Relaxed surfaces of BaLiSb (P63/mmc)

Miller indices refer to the conventional cell with roughly a = 4.9 Å, c = 9.0 Å. A slab's termination, or an adsorbate's site, needn't be the most stable one. Unless it was free, the lattice is the bulk crystal's, which may come from another functional.

A (10-12) slab (10 Ba, 10 Li and 10 Sb atoms), relaxed in r2SCAN+rVV10:
30
Lattice="4.9047 0 0 0 12.4538 0 0 0 29.2591" pbc="T T F"
Li 0 6.576 7.854
Sb 2.452 0.725 8.186
Ba 0 3.105 8.268
Ba 2.452 9.71 8.616
Sb 2.452 6.055 8.811
Li 0 12.244 8.973
Li 2.452 3.899 10.807
Sb 0 10.188 11.001
Ba 0 6.589 11.473
Ba 2.452 0.454 11.602
Sb 0 3.087 12.021
Li 2.452 9.233 12.077
Sb 2.452 7.354 14.093
Li 0 1.172 14.156
Ba 2.452 3.762 14.63
Ba 0 9.989 14.63
Li 0 6.351 15.103
Sb 2.452 0.169 15.166
Sb 0 4.436 17.238
Li 2.452 10.744 17.182
Ba 2.452 7.069 17.657
Ba 0 0.934 17.787
Sb 0 9.789 18.258
Li 2.452 3.625 18.452
Li 0 7.733 20.286
Sb 2.452 1.468 20.448
Ba 2.452 10.267 20.643
Ba 0 4.419 20.991
Sb 2.452 6.798 21.073
Li 0 0.947 21.405

A (10-11) slab (16 Ba, 16 Li and 16 Sb atoms), relaxed in r2SCAN+rVV10 with the first 18 atoms held:
48
Lattice="9.8093 0 0 2.4523 10.0485 0 0 0 31.1977" pbc="T T F"
Sb 4.905 4.993 13.353
Sb 9.809 4.993 13.353
Ba 2.452 2.331 13.674
Ba 7.357 2.331 13.674
Sb 2.452 9.718 13.995
Sb 7.357 9.718 13.995
Li 4.905 9.119 15.278
Li 9.809 9.119 15.278
Ba 2.452 6.458 15.599
Ba 7.357 6.458 15.599
Li 4.905 3.796 15.92
Li 9.809 3.796 15.92
Sb 2.452 3.197 17.203
Sb 7.357 3.197 17.203
Ba 4.905 0.536 17.524
Ba 9.809 0.536 17.524
Sb 4.905 7.922 17.844
Sb 9.809 7.922 17.844
Ba 0.064 0.104 8.158
Li 4.978 7.242 8.436
Li 9.699 7.476 8.458
Sb 2.444 6.921 9.402
Sb 7.346 6.904 9.581
Li 4.893 0.088 9.697
Ba 9.798 4.196 9.901
Sb 7.454 1.478 10.017
Ba 4.93 3.933 9.959
Sb 2.377 1.536 10.074
Li 9.812 0.923 11.472
Ba 4.945 8.362 11.802
Ba 9.766 8.37 11.82
Li 2.467 5.683 12.059
Li 7.345 5.685 12.123
Li 2.464 7.23 19.075
Li 7.343 7.232 19.138
Ba 9.853 4.545 19.377
Ba 4.864 4.553 19.396
Li 7.355 1.944 19.726
Sb 4.98 1.331 21.124
Sb 9.713 1.389 21.18
Ba 4.88 8.982 21.238
Ba 9.821 8.719 21.297
Li 2.464 2.779 21.501
Sb 2.464 6.011 21.617
Sb 7.365 5.995 21.795
Li 9.919 5.439 22.74
Li 4.831 5.673 22.762
Ba 7.293 2.763 23.039

A (10-13) slab (20 Ba, 20 Li and 20 Sb atoms), relaxed in r2SCAN+rVV10 with the first 18 atoms held:
60
Lattice="9.8093 0 0 2.4523 15.6623 0 0 0 28.1484" pbc="T T F"
Li 2.452 7.771 12.634
Li 7.357 7.771 12.634
Ba 2.452 11.398 12.839
Ba 7.357 11.398 12.839
Li 2.452 15.026 13.045
Li 7.357 15.026 13.045
Sb 4.905 13.874 13.868
Sb 9.809 13.874 13.868
Ba 2.452 1.839 14.074
Ba 7.357 1.839 14.074
Sb 2.452 5.467 14.28
Sb 7.357 5.467 14.28
Li 4.905 4.315 15.103
Li 9.809 4.315 15.103
Ba 4.905 7.942 15.309
Ba 9.809 7.942 15.309
Li 4.905 11.57 15.515
Li 9.809 11.57 15.515
Ba 9.81 3.244 8.053
Li 4.904 5.005 8.104
Sb 2.391 5.385 9.043
Sb 7.419 5.381 9.042
Li 9.809 6.682 9.043
Ba 7.182 8.949 9.272
Ba 2.629 8.957 9.278
Sb 2.462 12.42 9.574
Sb 7.351 12.393 9.592
Li 9.817 11.288 10.022
Li 4.901 11.422 10.229
Ba 9.784 14.743 10.313
Ba 4.937 14.783 10.301
Li 7.205 2.85 10.453
Li 2.603 2.861 10.459
Sb 9.808 1.666 11.154
Sb 4.905 1.701 11.504
Sb 9.808 8.777 11.535
Ba 4.906 5.309 11.634
Ba 9.809 5.175 11.804
Sb 4.911 8.957 11.857
Sb 2.446 10.384 16.291
Ba 7.358 14.166 16.344
Ba 2.451 14.032 16.515
Sb 9.809 1.978 16.644
Sb 7.358 10.563 16.613
Sb 4.906 2.013 16.994
Li 2.301 0.817 17.69
Li 7.509 0.829 17.696
Ba 2.42 4.558 17.848
Ba 7.382 4.598 17.836
Li 2.456 7.918 17.919
Li 7.35 8.052 18.127
Sb 4.895 6.92 18.574
Sb 9.815 6.947 18.557
Ba 4.727 10.383 18.87
Ba 9.984 10.392 18.876
Li 7.357 12.659 19.106
Sb 4.966 13.955 19.106
Sb 9.747 13.96 19.107
Li 2.453 14.336 20.044
Ba 4.904 0.434 20.096

A (11-24) slab (14 Ba, 14 Li and 14 Sb atoms), relaxed in r2SCAN+rVV10:
42
Lattice="8.4951 0 0 0 13.3848 0 0 0 25.8109" pbc="T T F"
Ba 3.948 5.43 7.865
Ba 4.547 12.122 7.865
Sb 3.019 1.964 8.29
Sb 5.476 8.657 8.29
Li 5.555 2.191 8.967
Li 2.94 8.883 8.967
Li 7.106 6.575 9.372
Li 1.389 13.267 9.372
Ba 0.166 3.149 9.599
Ba 8.329 9.842 9.599
Sb 1.415 6.615 9.742
Sb 7.08 13.307 9.742
Li 2.916 4.267 10.845
Li 5.579 10.959 10.845
Sb 5.719 4.509 10.942
Sb 2.776 11.201 10.942
Ba 4.157 1.084 11.543
Ba 4.339 7.776 11.543
Sb 1.411 2.85 12.905
Li 7.074 2.85 12.905
Ba 0 6.196 12.905
Li 1.421 9.542 12.905
Sb 7.084 9.542 12.905
Ba 0 12.888 12.905
Ba 4.157 4.616 14.268
Ba 4.339 11.308 14.268
Sb 5.719 1.19 14.869
Sb 2.776 7.883 14.869
Li 2.916 1.432 14.966
Li 5.579 8.125 14.966
Sb 7.08 5.777 16.069
Sb 1.415 12.469 16.069
Ba 0.166 2.55 16.212
Ba 8.329 9.242 16.212
Li 1.389 5.817 16.439
Li 7.106 12.509 16.439
Li 5.555 3.508 16.843
Li 2.94 10.201 16.843
Sb 3.019 3.735 17.521
Sb 5.476 10.427 17.521
Ba 3.948 0.27 17.946
Ba 4.547 6.962 17.946

A (20-21) slab (10 Ba, 10 Li and 10 Sb atoms), relaxed in r2SCAN+rVV10 with the first 15 atoms held:
30
Lattice="4.9047 0 0 2.4523 18.702 0 0 0 28.5544" pbc="T T F"
Li 4.905 5.365 12.037
Ba 2.452 12.338 12.209
Li 2.452 0.609 12.381
Sb 4.905 9.8 13.071
Ba 2.452 16.773 13.243
Sb 2.452 5.044 13.415
Li 4.905 14.234 14.105
Ba 4.905 2.505 14.277
Li 2.452 9.478 14.45
Sb 4.905 18.668 15.139
Ba 4.905 6.939 15.311
Sb 2.452 13.912 15.484
Li 2.452 4.401 16.173
Ba 4.905 11.374 16.345
Li 2.452 18.347 16.518
Li 2.452 6.236 8.075
Sb 4.905 6.026 9.333
Ba 2.452 3.281 10.127
Li 2.452 15.414 10.144
Ba 2.452 7.808 11.179
Sb 4.905 1.125 11.262
Sb 4.905 14.798 11.422
Ba 4.905 15.837 17.293
Sb 2.452 8.781 17.43
Sb 4.905 4.168 17.75
Ba 2.452 1.417 18.353
Li 4.905 8.716 18.511
Ba 2.452 5.885 19.267
Sb 2.452 17.714 19.298
Li 4.905 17.369 20.522
